Relaxed structures: Mg3Ti on amorphous Al2O3

The learned potential PET-MAD made the oxide and the electrode by melting and quenching. DFT then relaxed the atoms toward forces of 0.1 eV/Å.

A periodic stack of oxide and electrode (Al58Mg41O87Ti14), relaxed in r2SCAN:
200
Lattice="10.5 0 0 0 10.5 0 0 0 28.1283" pbc="T T T"
O 1.021 6.703 0.198
O 8.944 2.279 0.349
Al 8.717 10.123 0.346
O 8.862 8.324 0.42
O 4.645 10.09 0.36
Al 1.782 2.917 0.469
O 6.592 6.552 0.46
O 3.575 2.474 0.598
O 9.242 5.828 0.603
Al 4.859 1.242 0.655
O 0.408 3.963 1.019
O 1.999 9.37 1.101
Al 5.233 5.654 1.165
O 1.238 1.395 1.433
Al 0.306 5.626 1.464
O 3.539 6.185 1.504
Al 7.751 7.39 1.464
O 8.378 0.302 1.95
O 5.798 1.223 2.146
Al 8.867 2.019 2.099
O 6.903 8.661 2.345
O 7.708 3.258 2.639
O 5.827 4.892 2.578
Al 2.08 9.426 2.846
Al 6.797 10.348 2.929
O 1.025 6.109 2.977
Al 2.802 6.388 3.102
O 7.878 6.602 3.064
Al 1.041 1.232 3.201
O 10.103 2.263 3.289
Al 6.29 2.421 3.336
Al 7.826 4.875 3.422
O 0.433 9.951 3.446
O 2.736 0.421 3.516
O 2.722 8.04 3.759
Al 6.689 7.798 4.029
O 9.478 4.767 4.108
O 3.372 5.075 4.126
O 7.235 1.166 4.203
Al 5.202 4.908 4.212
O 5.912 9.465 4.301
O 5.057 3.079 4.384
Al 0.147 6.002 4.591
O 5.319 6.713 4.595
Al 10.4 3.196 4.833
O 1.346 1.998 4.922
O 6.931 4.692 4.96
Al 0.077 9.423 5.106
Al 2.558 0.767 5.269
O 0.448 7.641 5.265
O 0.946 4.647 5.488
Al 2.406 8.164 5.624
O 7.576 7.738 5.655
Al 2.658 4.844 5.768
O 1.69 9.799 5.849
Al 5.264 10.021 5.83
O 4.205 0.962 5.907
Al 7.855 1.199 5.871
O 9.022 2.647 5.877
O 9.181 10.171 5.89
Al 4.912 2.593 6.103
O 2.95 6.549 6.232
Al 4.686 7.051 6.244
O 4.137 8.721 6.212
Al 7.762 3.862 6.301
O 6.617 2.527 6.599
O 3.716 3.773 6.665
Al 8.024 9.114 6.734
O 6.792 10.375 6.685
Al 7.488 6.66 7.155
O 8.402 5.17 7.276
O 5.758 6.431 7.449
O 8.164 8.02 8.093
Mg 3.173 3.742 8.693
Mg 9.762 4.92 8.812
Mg 4.984 6.282 9.364
Mg 2.56 1.092 9.794
Mg 1.832 6.167 10.135
Mg 7.954 7.991 10.106
Mg 5.125 9.428 10.119
Mg 5.453 1.983 10.445
Mg 8.593 2.75 10.499
Mg 2.44 9.002 11.401
Mg 3.794 4.243 11.633
Mg 0.054 0.657 11.826
Mg 6.659 4.878 11.857
Mg 9.479 5.528 11.938
Mg 7.591 0.198 11.971
Ti 0.937 3.417 12.022
Mg 4.628 7.032 12.28
Mg 10.042 8.373 12.436
Ti 2.812 1.456 12.655
Mg 4.86 10.087 13.001
Mg 1.869 6.342 13.13
Mg 5.598 2.537 13.438
Ti 8.703 2.693 13.363
Mg 7.226 8.092 13.519
Ti 0.694 1.861 14.325
Ti 2.813 3.698 14.329
Mg 1.757 9.582 14.254
Ti 0.147 4.425 14.518
Mg 7.984 5.354 14.627
Ti 9.054 10.439 14.563
Ti 5.103 5.15 14.917
Mg 4.423 8.141 14.999
Ti 6.91 0.474 15.076
Ti 3.696 1.239 15.347
Mg 10.335 7.569 15.267
Ti 2.478 5.917 15.917
Ti 8.792 2.65 16.027
Ti 5.989 2.507 16.451
Mg 7.518 8.036 16.473
Mg 0.395 0.27 16.839
Mg 1.126 3.178 16.865
Ti 3.852 3.776 17.058
Mg 9.955 5.479 17.231
Mg 2.414 8.685 17.177
Mg 6.978 4.972 17.307
Mg 5.22 9.999 17.261
Mg 4.77 6.792 17.457
Mg 8.079 0.356 17.76
Mg 2.93 1.133 18.327
Mg 2.247 5.867 18.728
Mg 10.108 8.161 18.735
Mg 8.677 3.258 19.159
Mg 5.376 2.915 19.551
Mg 10.319 0.74 19.796
Mg 1.399 3.166 19.811
O 2.502 6.032 20.682
O 10.201 7.651 20.743
O 5.25 4.581 20.809
O 6.367 1.896 20.956
O 8.2 4.314 20.968
Al 7.825 0.788 21.339
Al 6.806 5.304 21.372
O 7.188 7.046 21.397
Al 1.088 6.774 21.474
Al 3.748 5.154 21.62
Al 9.792 3.954 21.695
Al 8.796 7.919 21.759
O 7.817 9.463 21.854
O 0.397 5.296 22.185
Al 6.336 8.483 22.301
O 5.096 9.649 22.416
Al 6.365 2.807 22.477
O 4.38 6.397 22.733
O 2.913 4.031 22.814
O 1.656 7.668 22.888
O 7.788 1.778 22.953
O 6.482 4.577 23.068
O 9.29 7.473 23.439
O 5.043 2.113 23.492
O 9.809 3.568 23.481
Al 4.691 0.274 23.6
Al 1.114 4.49 23.659
O 6.585 7.624 23.828
Al 3.051 6.913 23.881
O 3.032 0.732 24.132
Al 3.24 2.69 24.058
Al 5.812 5.989 24.062
Al 8.735 2.409 24.292
Al 0.387 7.472 24.314
O 1.531 6.015 24.614
O 1.621 3.091 24.655
O 3.424 8.503 24.781
Al 8.113 7.482 24.88
O 0.665 9.258 24.869
O 4.396 6.176 25.147
Al 2.332 9.871 25.072
O 5.62 0.296 25.159
O 9.881 1.327 25.173
O 8.262 9.312 25.334
Al 5.641 2.055 25.442
O 7.376 2.47 25.496
O 7.14 6 25.525
O 4.17 3.039 25.596
Al 9.815 10.114 25.663
Al 0.502 2.599 25.874
O 9.728 7.217 25.906
Al 4.525 7.706 25.958
Al 6.745 9.833 26.132
O 10.017 3.888 26.394
O 5.971 8.376 26.505
O 2.401 10.075 26.83
Al 6.725 5.465 27.132
O 1.362 1.906 27.192
Al 7.498 2.272 27.339
Al 4.081 3.506 27.306
O 7.517 0.351 27.38
O 5.666 2.152 27.397
O 3.478 7.543 27.382
O 10.191 10.211 27.453
O 7.612 4.073 27.632
O 2.533 4.41 27.628
Al 9.916 7.167 27.626
O 5.076 4.913 27.681
Al 9.378 4.019 27.985
Al 2.662 6.114 27.991
Al 1.264 0.32 28.08
Al 3.307 9.168 28.058

A periodic stack of oxide and electrode (Al58Mg41O87Ti14), relaxed in r2SCAN:
200
Lattice="10.5 0 0 0 10.5 0 0 0 27.1747" pbc="T T T"
O 2.23 1.548 0.274
O 7.069 2.499 0.267
Al 8.266 1.211 0.518
O 6.754 7.55 0.657
O 2.013 9.549 0.948
Al 2.035 7.769 1.065
O 0.166 3.064 1.174
O 5.036 3.572 1.163
Al 6.849 4.154 1.194
O 3.99 7.828 1.188
Al 0.079 9.755 1.246
Al 1.335 4.561 1.387
Al 2.325 0.612 1.736
O 0.241 8.057 1.797
O 8.985 0.307 1.869
O 2.066 6.228 1.967
O 10.249 5.2 2.159
Al 9.571 3.612 2.425
O 6.432 5.514 2.382
Al 7.074 7.142 2.423
O 0.831 0.391 2.609
Al 4.03 3.167 2.565
O 7.818 3.584 2.565
O 2.483 3.946 2.638
O 3.641 1.373 2.809
Al 10.321 6.774 2.911
Al 4.267 7.879 2.929
O 8.601 7.155 3.339
O 5.986 8.267 3.281
Al 9.827 0.817 3.406
Al 2.394 5.452 3.67
O 9.816 2.565 3.829
O 3.498 9.224 3.82
Al 6.701 4.407 3.924
O 4.928 3.759 4.014
O 3.893 6.46 3.967
Al 4.037 0.407 4.24
O 0.97 6.389 4.257
O 9.323 10.389 4.717
O 5.78 0.315 4.796
Al 6.212 9.072 4.904
O 6.624 5.947 4.979
O 7.263 3.055 5.117
O 9.051 5.084 5.056
Al 8.324 6.727 5.148
Al 9.025 3.371 5.248
O 2.325 4.1 5.178
Al 5.002 6.47 5.42
Al 4.023 3.822 5.646
O 7.612 8.45 5.665
Al 3.225 8.896 5.679
O 3.145 0.194 5.78
O 4.898 8.215 5.802
Al 6.384 1.723 5.893
Al 0.787 6.709 5.978
O 9.79 7.584 5.98
Al 9.184 9.291 6.014
O 4.715 2.312 6.285
O 2.213 7.683 6.357
O 10.063 2.753 6.543
O 4.301 5.33 6.511
Al 1.194 3.643 6.561
O 0.975 5.348 7.135
O 7.445 1.263 7.21
Al 3.493 1.27 7.263
O 9.772 10.198 7.418
O 2.255 2.575 7.467
Al 9.236 1.412 7.689
Mg 2.973 6.322 7.804
Mg 0.232 9.284 8.944
Mg 6.592 0.881 9.102
Mg 0.317 5.723 9.11
Mg 3.734 10.045 9.412
Mg 1.784 2.298 9.482
Mg 5.059 7.476 9.68
Mg 9.248 3.051 10.213
Mg 7.843 8.232 10.187
Mg 4.003 4.796 10.424
Ti 2.292 7.334 10.751
Mg 6.967 5.566 11.122
Ti 10.339 7.725 11.315
Mg 4.115 1.735 11.542
Mg 9.002 0.005 11.56
Mg 1.722 10.129 11.583
Mg 1.401 4.58 11.774
Mg 5.988 9.863 12.302
Mg 6.943 2.615 12.434
Mg 4.45 7.169 12.644
Mg 9.294 5.269 12.847
Mg 9.939 2.325 13.134
Mg 4.139 4.193 13.372
Ti 8.625 8.185 13.363
Ti 1.115 7.221 13.482
Mg 2.203 1.736 13.867
Ti 0.221 9.937 14.02
Mg 6.615 5.78 14.09
Ti 3.092 9.336 14.324
Ti 8.096 0.371 14.404
Mg 5.072 1.175 14.75
Mg 0.963 4.312 14.908
Mg 6.169 8.668 15.204
Mg 3.573 6.443 15.332
Mg 7.77 3.244 15.384
Mg 9.29 6.306 15.748
Ti 10.265 1.503 15.909
Ti 1.187 8.333 16.058
Ti 9.121 9.176 16.152
Mg 3.523 3.465 16.291
Ti 2.27 0.411 16.456
Mg 6.529 6.016 17.097
Ti 3.717 8.731 17.093
Mg 1.549 5.779 17.482
Mg 7.823 0.975 17.555
Mg 4.734 1.216 17.798
Mg 9.16 4.197 18.01
Mg 10.48 0.051 18.278
Mg 6.636 8.798 18.483
Mg 1.767 2.542 18.595
Ti 9.499 7.549 18.556
Ti 1.562 8.281 18.8
Mg 6.366 3.612 19.233
Mg 4.077 6.626 19.178
O 7.23 0.054 19.367
Al 3.567 9.808 19.42
O 5.29 1.891 19.632
O 7.985 8.112 19.992
O 1.974 9.615 20.304
Al 9.159 2.54 20.417
O 0.152 3.557 20.36
Mg 0.612 5.71 20.352
O 9.907 0.824 20.465
O 2.653 2.402 20.48
Al 8.532 9.824 20.488
O 4.969 4.314 20.611
Al 6.113 0.651 20.724
O 4.736 9.926 20.841
Al 4.338 2.698 21.045
Al 8.448 6.686 21.009
O 4.969 7.055 21.018
Al 0.629 10.221 21.19
Al 1.527 3.323 21.426
O 7.335 5.311 21.618
Al 5.588 5.555 21.631
O 9.837 9.151 21.712
O 7.518 0.064 21.826
O 2.031 4.981 21.789
Al 4.593 8.513 21.87
O 5.6 1.814 22.075
O 8.448 2.698 22.236
O 8.101 7.408 22.697
O 1.236 0.088 22.845
Al 8.216 4.356 22.83
O 3.714 3.111 22.86
O 0.783 2.902 22.985
O 3.207 8.559 23.015
Al 7.85 1.218 23.124
Al 3.234 4.785 23.061
Al 9.418 8.44 23.218
O 4.879 5.496 23.301
O 5.606 8.783 23.317
O 9.638 5.067 23.623
Al 0.528 1.391 23.807
Al 4.989 2.097 23.753
Al 1.767 9.171 23.771
Al 7.012 8.01 23.963
O 9.373 0.813 24.085
Al 0.609 4.266 24.118
O 0.397 8.132 24.159
O 4.119 0.664 24.373
O 6.596 1.228 24.421
O 7.356 4.431 24.392
O 2.162 5.117 24.45
Al 4.196 9.348 24.377
O 8.354 9.025 24.562
Al 5.701 5.155 24.909
O 1.5 1.668 25.207
O 6.654 6.809 25.218
O 5.072 3.435 25.276
O 2.571 9.567 25.285
Al 8.847 4.756 25.433
O 10.278 3.705 25.61
Al 9.076 10.353 25.663
Al 6.014 0.194 25.822
Al 2.93 0.786 25.909
Al 0.166 7.71 25.912
O 5.22 9.044 25.852
O 9.349 6.523 25.969
Al 2.664 5.612 26.104
O 4.407 6.108 26.109
Al 7.735 6.731 26.641
O 1.686 7.078 26.57
O 7.543 10.472 26.636
O 4.718 1.042 26.736
O 9.739 1.258 26.691
Al 0.683 2.444 26.73
O 10.121 9.218 26.657
Al 5.349 2.654 26.858
O 2.024 4.29 26.993
O 7.649 4.993 26.973
Al 5.081 7.614 26.957

A periodic stack of oxide and electrode (Al58Mg41O87Ti14), relaxed in r2SCAN:
200
Lattice="10.5 0 0 0 10.5 0 0 0 28.0794" pbc="T T T"
O 8.295 8.175 0.048
O 0.544 0.403 0.303
O 6.005 10.273 0.285
O 5.674 7.158 0.39
O 8.198 1.61 0.474
Al 6.394 5.603 0.648
Al 6.59 8.612 0.659
Al 9.366 6.951 0.793
Al 9.72 1.149 1.19
Al 2.029 1.116 1.32
Al 3.348 5.726 1.304
O 4.904 4.731 1.373
Al 1.903 8.464 1.488
O 7.936 6.105 1.617
Al 7.021 0.612 1.738
O 0.394 7.417 1.738
O 3.006 2.451 2.039
O 5.914 1.892 2.164
O 3.154 7.349 2.224
Al 4.702 3.083 2.297
O 6.88 9.267 2.296
O 2.188 10.055 2.286
O 0.495 1.765 2.399
O 2.085 4.933 2.351
O 8.776 0.52 2.573
Al 0.969 6.161 2.982
O 9.945 5.379 3.338
Al 8.198 5.714 3.279
Al 2.304 3.3 3.481
Al 9.985 0.992 3.74
O 4.06 3.808 3.837
O 7.853 4.114 3.975
Al 6.874 8.713 3.965
Al 2.175 10.424 4.034
Al 3.542 7.519 4.058
O 7.986 7.205 4.207
O 1.626 7.074 4.338
O 5.391 7.735 4.262
O 2.562 1.579 4.497
Al 9.784 4.073 4.564
O 0.455 10.238 4.602
O 3.248 9.216 4.724
O 1.127 4.004 4.756
O 9.724 2.276 4.879
O 7.224 10.111 4.944
Al 4.296 4.516 5.413
O 3.808 6.228 5.363
O 5.33 1.887 5.611
Al 7.36 3.966 5.714
Al 3.651 1.78 5.925
O 5.927 4.994 5.924
Al 5.437 6.92 5.909
Al 8.5 6.861 5.912
Al 6.666 0.857 6.043
O 8.875 5.071 5.965
Al 1.143 7.092 6.047
O 9.964 7.811 6.091
Al 0.1 9.499 6.238
O 3.207 3.482 6.4
O 7.778 2.364 6.495
Al 3.35 9.264 6.538
Al 1.494 4.006 6.555
Al 9.541 1.943 6.653
O 7.017 7.426 6.651
O 1.668 8.673 6.732
O 3.241 0.446 7.023
O 1.323 5.695 7.047
O 4.705 8.245 6.997
O 9.842 0.271 7.154
O 0.283 2.983 7.347
O 6.396 10.464 7.543
Al 6.321 8.693 7.857
Mg 2.849 0.665 9.012
Mg 1.462 5.811 9.062
Mg 6.003 0.865 9.242
Mg 9.932 0.015 9.348
Mg 0.685 2.845 9.441
Mg 3.709 3.609 9.95
Mg 8.097 8.079 9.957
Mg 5.776 6.125 10.666
Mg 1.458 8.516 10.662
Mg 4.455 9.029 11.098
Mg 6.689 3.255 11.299
Ti 1.456 0.739 11.525
Mg 2.922 6.184 11.556
Mg 7.411 0.187 11.765
Mg 9.851 6.177 11.937
Mg 4.309 1.409 11.993
Mg 9.336 2.272 12.382
Mg 1.703 3.52 12.496
Mg 10.076 9.317 12.753
Mg 7.343 7.861 12.851
Mg 4.556 4.193 13.277
Ti 2.431 9.795 13.467
Mg 4.475 7.27 13.751
Mg 5.438 9.923 13.87
Ti 6.734 2.032 13.957
Mg 7.21 5.11 14.016
Mg 1.578 6.892 14.122
Mg 0.608 1.507 14.513
Mg 10.101 4.523 14.465
Ti 8.314 10.079 14.92
Ti 9.193 7.26 14.965
Mg 3.781 1.555 15.071
Mg 2.439 4.134 15.438
Ti 6.658 7.963 15.683
Ti 8.322 2.511 15.786
Mg 0.638 9.271 15.902
Ti 3.642 9.226 16.212
Ti 6.339 0.333 16.407
Mg 5.697 3.45 16.567
Mg 4.444 6.176 16.554
Ti 8.163 5.332 16.75
Mg 0.955 6.476 17.018
Ti 0.031 3.483 17.144
Ti 1.666 1.196 17.201
Mg 9.297 0.51 17.659
Mg 8.627 8.139 17.746
Ti 8.228 3.056 18.326
Mg 2.85 3.627 18.279
Mg 5.586 8.507 18.36
Mg 4.235 0.885 18.487
Mg 1.92 9.337 18.836
Mg 6.282 5.458 19.095
Mg 3.146 6.336 19.218
Ti 0.362 2.136 19.358
Mg 9.896 5.284 19.4
O 8.889 1.593 19.624
Al 8.022 9.33 20.425
O 2.096 9.288 20.973
Al 7.909 1.855 21.069
O 9.765 9.06 21.066
O 6.653 3.106 21.213
O 6.449 5.679 21.153
O 2.91 6.287 21.248
O 4.544 1.065 21.309
O 9.337 5.842 21.307
O 7.198 0.229 21.39
O 0.858 1.375 21.48
Al 2.762 1.511 21.528
O 4.881 8.516 21.507
Al 0.627 10.002 21.628
O 3.327 3.304 21.694
Al 7.873 4.657 21.658
Al 3.103 8.022 21.673
Al 5.06 2.742 21.812
O 7.65 8.106 21.845
O 8.976 3.042 21.928
Al 6.132 7.232 21.856
Al 9.333 7.521 21.914
Al 5.531 10.189 21.915
Al 2.584 4.852 22.264
Al 0.121 2.786 22.438
O 0.85 4.435 22.68
O 0.557 9.783 23.348
O 2.766 1.024 23.359
O 8.146 5.209 23.426
O 10.343 7.202 23.389
O 2.757 7.818 23.396
Al 10.01 5.446 23.537
O 5.195 2.563 23.566
O 5.732 6.973 23.596
O 5.251 10.183 23.641
O 3.525 5.114 23.817
O 0.205 2.124 24.039
Al 4.013 6.812 24.207
Al 1.13 8.251 24.335
Al 1.314 0.561 24.352
Al 4.304 1.145 24.366
Al 6.928 5.947 24.546
Al 4.587 3.853 24.662
O 10.292 4.85 25.227
Al 5.391 9.253 25.209
O 5.783 4.897 25.27
O 3.593 2.607 25.429
O 1.881 9.573 25.376
Al 0.035 2.953 25.631
O 1.601 6.907 25.627
O 4.249 7.828 25.673
O 6.976 8.957 25.726
O 8.125 6.506 25.765
O 4.583 0.175 25.896
O 1.068 1.289 26.065
O 10.015 8.981 26.175
Al 8.426 8.269 26.31
O 8.935 3.156 26.392
Al 8.826 5.023 26.563
Al 2.446 2.286 26.68
O 1.377 3.703 26.745
Al 1.109 5.507 26.68
Al 2.816 7.635 26.731
Al 0.874 9.923 26.849
O 5.898 2.296 27.107
Al 7.491 2.786 27.425
Al 4.975 0.898 27.458
O 10.061 5.835 27.644
O 7.413 4.58 27.698
O 2.638 6.097 27.765
O 2.06 8.789 27.85
O 3.179 1.264 27.927

A periodic stack of oxide and electrode (Al58Mg41O87Ti14), relaxed in r2SCAN:
200
Lattice="10.5 0 0 0 10.5 0 0 0 27.3841" pbc="T T T"
O 7.435 3.136 0.085
O 8.392 5.742 0.22
O 4.677 3.31 0.253
O 7.741 0.42 0.368
Al 4.429 5.236 0.617
O 5.346 6.792 0.625
O 3.09 8.617 0.641
Al 7.173 6.98 0.757
O 2.642 5.25 0.965
Al 4.936 8.502 1.094
O 3.851 0.799 1.169
Al 1.568 7.653 1.218
Al 0.05 2.186 1.303
Al 6.113 3.198 1.253
Al 2.267 10.314 1.309
O 0.139 6.352 1.377
O 6.912 8.626 1.514
O 1.427 1.255 1.896
O 0.717 3.622 1.911
Al 7.694 0.822 2.05
O 5.657 4.692 2.03
O 1.122 9.196 2.191
O 9.229 1.651 2.335
O 6.191 1.755 2.277
Al 1.446 5.177 2.432
O 7.62 6.497 2.561
O 4.727 9.444 2.631
Al 4.743 0.743 2.766
Al 9.415 6.352 2.775
O 2.121 6.903 2.82
Al 2.026 2.494 3.064
Al 7.693 8.562 3.157
O 9.409 8.061 3.31
O 2.575 4.142 3.434
Al 5.989 5.624 3.55
O 7.611 10.376 3.498
O 4.793 6.969 3.632
O 3.571 1.702 3.659
O 0.023 5.459 3.805
Al 0.302 9.01 3.795
Al 9.781 1.417 3.989
O 0.885 2.017 4.336
Al 3.102 7.065 4.266
Al 5.139 8.835 4.276
O 5.305 0.181 4.711
O 6.788 8.253 4.667
O 9.968 10.307 4.678
O 5.05 4.55 4.773
O 8.488 2.141 4.915
O 7.2 5.506 4.931
Al 3.365 4.343 4.986
Al 6.958 0.977 5.155
O 1.161 8.463 5.248
O 3.686 8.501 5.194
Al 4.135 1.55 5.42
O 2.409 5.809 5.377
Al 0.625 5.329 5.469
O 5.849 2.314 5.74
Al 7.025 6.99 5.935
O 3.032 2.952 5.976
Al 6.402 4.086 5.969
O 2.649 0.56 6.091
Al 1.425 2.091 6.075
O 0.372 3.733 6.158
Al 2.53 9.321 6.199
Al 9.306 2.89 6.368
Al 9.43 10.45 6.429
O 7.72 0.32 6.624
O 10.313 6.337 6.641
O 10.338 1.436 6.811
O 7.994 3.884 6.915
Al 0.501 7.9 6.909
O 9.77 9.039 7.35
O 2.044 8.413 7.63
Mg 8.719 5.567 7.807
Mg 5.947 6.864 8.399
Mg 7.121 0.939 8.511
Mg 8.683 8.697 9.011
Mg 3.399 4.565 9.178
Mg 2.892 7.579 9.311
Mg 4.419 1.619 9.612
Mg 6.362 4.022 9.583
Mg 0.437 5.409 9.79
Mg 2.165 10.388 10.21
Mg 9.701 0.934 10.501
Mg 5.68 9.331 10.543
Mg 8.847 3.645 10.892
Mg 8.048 6.53 10.923
Ti 5.058 6.385 11.132
Mg 1.501 2.787 11.411
Mg 0.451 7.941 11.397
Ti 6.841 1.6 11.544
Ti 2.439 5.739 11.684
Mg 4.481 3.608 11.832
Mg 8.494 9.441 12.072
Ti 3.418 8.3 12.242
Mg 4.049 0.698 12.731
Mg 1.065 0.085 12.77
Ti 6.794 4.832 12.96
Mg 10.34 4.945 12.992
Ti 6.147 7.798 13.054
Ti 8.645 2.029 13.357
Ti 4.034 6.166 13.82
Ti 6.654 10.495 13.889
Ti 6.001 2.504 14.204
Mg 2.928 3.313 14.154
Mg 1.433 7.85 14.227
Mg 8.822 7.175 14.335
Ti 0.267 2.256 14.636
Ti 4.58 8.83 14.809
Mg 9.713 10.03 14.799
Ti 2.314 0.297 15.406
Mg 8.511 4.257 15.35
Mg 6.166 6.351 15.697
Mg 1.054 5.335 15.792
Mg 7.997 1.502 16.182
Mg 5.091 0.651 16.446
Mg 7.411 9.013 16.422
Ti 3.14 8.304 16.569
Mg 2.635 2.784 16.969
Mg 5.852 3.627 17.019
Mg 0.148 8.242 17.101
Mg 0.179 0.922 17.296
Mg 3.667 5.63 17.308
Mg 8.352 6.278 17.829
Mg 5.327 8.265 18.373
Mg 2.953 0.074 18.471
Mg 2.207 7.64 19.111
Mg 8.601 9.483 19.391
O 8.957 5.673 19.592
Al 9.982 7.071 20.194
O 9.956 0.263 20.391
O 2.367 0.562 20.404
Al 8.574 4.474 20.749
O 7.394 1.522 20.849
O 1.131 8.251 20.832
O 6.834 4.116 20.944
Al 0.972 10.038 20.883
O 8.742 8.156 21.014
O 9.777 3.211 21.128
Al 9.062 1.519 21.21
O 0.549 5.914 21.311
O 4.445 2.826 21.395
Al 3.005 1.773 21.483
Al 6.19 2.533 21.529
O 6.044 7.165 21.78
O 2.101 3.279 21.931
Al 0.606 4.209 21.896
Al 6.661 5.516 22.028
Al 1.662 7.12 22.227
Al 7.471 8.249 22.234
O 8.419 5.426 22.304
O 3.224 8.31 22.447
Al 3.671 4.171 22.482
O 3.046 5.886 22.474
O 1.151 10.314 22.676
Al 4.485 7.064 22.759
O 6.813 9.689 22.868
O 3.542 0.867 22.997
O 9.028 1.046 22.975
O 5.288 5.012 22.956
O 6.152 1.932 23.311
Al 2.796 9.787 23.251
O 0.093 4.637 23.515
Al 7.362 0.623 23.592
Al 9.49 6.207 23.64
O 0.547 7.417 23.726
O 8.01 7.389 23.733
Al 0.021 0.63 23.771
Al 4.536 1.844 24.132
O 3.937 3.506 24.189
O 5.123 7.029 24.435
O 0.621 2.097 24.612
Al 4.856 5.117 24.812
O 2.674 9.113 24.906
Al 10.346 3.728 24.974
Al 6.847 7.037 25.033
Al 0.938 8.495 25.187
O 0.17 10.128 25.195
O 9.164 5.755 25.346
O 7.505 0.493 25.38
O 8.717 3.167 25.409
O 6.515 5.267 25.523
O 4.231 1.012 25.682
Al 0.985 1.23 26.152
O 3.755 5.215 26.196
Al 7.939 4.55 26.282
O 0.61 4.673 26.35
Al 3.575 9.774 26.313
O 7.363 7.989 26.435
Al 8.279 1.753 26.543
O 0.726 7.599 26.723
Al 6.974 9.732 26.666
O 2.19 2.63 26.752
Al 2.27 4.409 26.809
O 2.064 0.086 26.934
Al 10.113 6.132 26.923
O 5.222 9.448 26.93
O 10.048 1.678 27.102
Al 3.739 1.908 27.168
